Relaxed point defects in V2Te2O9 (Fdd2)

Each is one defect in a periodic cell, named by the atoms that it adds and removes. Nearby atoms may have rearranged, and its site needn't be the most stable one. Unless it was free, the lattice is the bulk crystal's, which may come from another functional.

Co in place of one Te atom (CoO72Te15V16, charge +2, atomic moments summing to 0.8 μB), loosely relaxed in r2SCAN:
104
Lattice="6.8204 0 7.1912 10.2306 0 -3.5956 3.4102 14.123 0" pbc="T T T"
O 11.7 10.141 -3.073
O 10.263 0.222 -2.655
O 10.272 5.588 -2.441
O 13.582 11.546 -2.211
Te 8.843 1.377 -1.983
O 10.027 2.922 -1.966
V 12.206 2.603 -1.88
V 11.586 11.673 -1.865
O 7.089 2.831 -1.265
O 10.036 11.099 -1.295
O 7.913 5.292 -1.25
O 9.769 8.448 -1.052
Co 9.728 4.64 -0.977
O 5.302 7.041 -0.855
O 5.149 12.707 -0.426
O 12.01 12.712 -0.369
O 5.297 4.341 -0.323
Te 4.026 5.748 -0.281
Te 6.45 8.533 -0.294
O 5.123 9.844 -0.349
O 12.069 9.956 -0.267
O 4.919 1.591 -0.227
O 11.608 1.929 -0.22
Te 13.526 8.799 -0.186
O 11.354 4.902 -0.105
V 7.221 4.367 -0.019
V 14.296 4.514 -0.003
V 3.076 9.669 -0.004
V 10.005 9.665 -0.02
O 10.566 5.92 0.097
O 14.959 10.04 0.336
O 1.89 3.848 0.418
O 8.339 10.078 0.446
O 8.861 3.772 0.464
O 7.754 12.747 0.62
O 13.463 0.047 0.655
O 14.492 12.778 0.691
O 6.775 0.041 0.925
O 2.489 1.256 0.963
O 9.299 1.144 1.08
O 6.998 5.553 1.318
O 16.87 11.431 1.252
Te 12.332 1.446 1.434
O 6.91 2.761 1.444
O 13.612 5.491 1.379
O 10.185 11.464 1.401
Te 11.487 12.822 1.43
Te 4.647 12.902 1.371
Te 5.592 1.406 1.498
O 13.702 2.741 1.46
O 10.462 8.719 1.524
O 17.142 8.728 1.493
O 3.636 8.756 1.568
V 8.177 11.572 1.644
V 14.926 11.601 1.707
V 15.657 2.435 1.898
V 8.939 2.482 1.937
O 6.602 10.997 2.22
O 13.365 11.026 2.263
O 10.544 3.009 2.381
O 3.44 3.269 2.412
O 4.445 5.726 2.563
O 6.231 8.351 2.582
O 12.999 8.362 2.632
O 11.136 5.769 2.734
O 8.646 7.098 2.735
O 15.398 7.087 2.673
O 15.419 4.376 3.109
O 8.688 4.403 3.224
Te 7.389 5.748 3.194
Te 14.128 5.741 3.173
O 15.337 9.824 3.248
O 8.569 12.623 3.154
O 15.397 12.623 3.162
Te 9.91 8.453 3.276
Te 16.621 8.467 3.286
O 8.542 9.783 3.267
V 17.386 4.6 3.365
O 15.069 1.633 3.456
O 8.28 1.684 3.459
V 6.63 9.617 3.513
V 10.671 4.528 3.644
V 13.319 9.628 3.602
O 5.573 3.878 4.062
O 12.251 3.905 4.15
O 11.687 10.077 4.094
O 11.132 12.732 4.244
O 17.99 12.875 4.322
O 10.131 0.005 4.441
O 12.557 1.177 4.438
O 5.727 1.107 4.597
Te 7.906 12.862 4.879
O 13.572 11.443 4.983
Te 14.845 12.823 4.962
O 10.269 2.697 5.125
O 13.865 8.68 5.125
Te 8.96 1.361 5.184
O 10.239 5.488 5.171
V 11.543 11.592 5.315
V 12.261 2.463 5.377
O 7.619 5.673 5.824
O 9.972 11.043 5.871
O 7.04 2.892 5.961
O 9.566 8.366 6.272
